Relaxed structures: Fd-3m TiW(100) [bcc (100)] on P42/mnm MgTa2O6(100)

2 cells of TiW(100) on 1 of MgTa2O6(100), with [011] along [010]; the film is strained by +5.0% and +2.3% in the plane and −4.3% along its normal. The learned potential PET-MAD placed the film on the substrate, for up to three pairs of terminations. DFT then relaxed up to 6 Å on each side of the interface, with the rest of the substrate held and the rest of the film rigid, and the same atoms of each slab alone.

The interface (8 Mg, 48 O, 16 Ta, 16 Ti and 16 W atoms), relaxed in r2SCAN+rVV10:
104
Lattice="4.7057 0 0 0 9.1756 0 0 0 44.8" pbc="T T F"
O 2.829 2.908 7.062
O 2.824 6.266 7.058
O 3.132 0 7.195
Mg 2.354 4.588 8.037
Ta 2.459 1.528 8.167
Ta 2.459 7.645 8.165
O 1.206 9.173 8.782
O 1.237 2.949 9.021
O 1.24 6.227 9.026
O 3.691 1.589 9.576
O 3.742 4.588 9.608
O 3.692 7.586 9.573
Mg 0.037 -0.001 10.452
Ta 0.013 3.071 10.484
Ta 0.014 6.106 10.485
O 0.942 1.605 11.417
O 0.9 4.588 11.373
O 0.941 7.571 11.418
O 3.244 0 11.94
O 3.284 2.977 11.892
O 3.283 6.199 11.892
Ta 2.353 1.539 12.837
Mg 2.353 4.588 12.837
Ta 2.353 7.637 12.837
O 1.456 0 13.734
O 1.403 2.984 13.787
O 1.403 6.192 13.787
O 3.756 1.604 14.24
O 3.756 7.571 14.24
O 3.809 4.588 14.293
Mg 0 0 15.19
Ta 0 3.049 15.19
Ta 0 6.127 15.19
O 0.95 1.604 16.14
O 0.897 4.588 16.087
O 0.95 7.571 16.14
O 3.25 0 16.646
O 3.303 2.984 16.593
O 3.303 6.192 16.593
Ta 2.353 1.539 17.543
Mg 2.353 4.588 17.543
Ta 2.353 7.637 17.543
O 1.456 0 18.44
O 1.403 2.984 18.493
O 1.403 6.192 18.493
O 3.756 1.604 18.946
O 3.756 7.571 18.946
O 3.809 4.588 18.999
Mg 0 0 19.896
Ta 0 3.049 19.896
Ta 0 6.127 19.896
O 0.969 1.608 20.81
O 0.896 4.588 20.805
O 0.969 7.568 20.81
O 3.32 3.012 21.331
O 3.32 6.164 21.331
O 3.318 0 21.405
Ta 2.355 1.55 22.228
Ta 2.355 7.625 22.227
Mg 2.325 4.588 22.346
O 1.419 0 23.066
O 1.368 2.901 23.208
O 1.368 6.275 23.208
O 3.642 1.646 23.731
O 3.642 7.53 23.731
O 3.665 4.588 23.985
Mg 4.611 0 24.322
Ta 0.02 3.046 24.661
Ta 0.021 6.13 24.661
O 1.231 4.588 25.137
O 0.727 1.36 25.595
O 0.727 7.816 25.595
Ti 1.457 0 26.849
Ti 1.679 4.589 26.983
W 4.496 2.293 27.32
W 4.496 6.883 27.32
Ti 1.993 2.299 28.631
Ti 1.993 6.878 28.631
W 4.233 0.001 28.728
W 4.26 4.588 28.677
W 1.935 0.001 30.192
Ti 4.28 2.314 30.163
W 1.94 4.589 30.193
Ti 4.28 6.863 30.163
Ti 4.304 0.001 31.687
W 1.947 2.299 31.711
Ti 4.295 4.589 31.726
W 1.947 6.877 31.711
Ti 1.947 0 33.221
W 4.301 2.295 33.216
Ti 1.947 4.588 33.221
W 4.301 6.883 33.216
W 4.3 -0.001 34.731
W 4.3 4.587 34.731
Ti 1.945 2.294 34.756
Ti 1.945 6.882 34.756
W 1.948 -0.001 36.293
Ti 4.3 2.292 36.317
W 1.948 4.587 36.293
Ti 4.3 6.88 36.317
W 1.944 2.293 37.573
W 1.944 6.881 37.573
Ti 4.307 4.587 37.774
Ti 4.307 9.174 37.774

The strained slab of Fd-3m TiW(100) [bcc (100)] alone (16 Ti and 16 W atoms), relaxed in r2SCAN+rVV10:
32
Lattice="4.7057 0 0 0 9.1756 0 0 0 24" pbc="T T F"
Ti 1.934 0.003 6.728
Ti 1.933 4.596 6.728
W 4.286 2.299 6.974
W 4.286 6.886 6.977
Ti 1.933 2.299 8.124
Ti 1.933 6.887 8.13
W 4.286 0.005 8.21
W 4.286 4.592 8.21
W 1.933 0.007 9.726
Ti 4.286 2.299 9.697
W 1.933 4.591 9.726
Ti 4.286 6.887 9.697
W 1.934 2.299 11.248
W 1.933 6.887 11.248
Ti 4.287 0.005 11.27
Ti 4.287 4.593 11.27
Ti 1.933 0.005 12.761
W 4.286 2.3 12.757
Ti 1.933 4.593 12.761
W 4.286 6.888 12.757
W 4.286 0.004 14.272
Ti 1.93 2.299 14.297
W 4.286 4.592 14.272
Ti 1.93 6.887 14.297
W 1.933 0.004 15.833
W 1.933 4.592 15.833
Ti 4.286 2.297 15.857
Ti 4.286 6.885 15.857
W 1.93 2.298 17.114
W 1.93 6.886 17.114
Ti 4.293 0.004 17.314
Ti 4.293 4.591 17.314
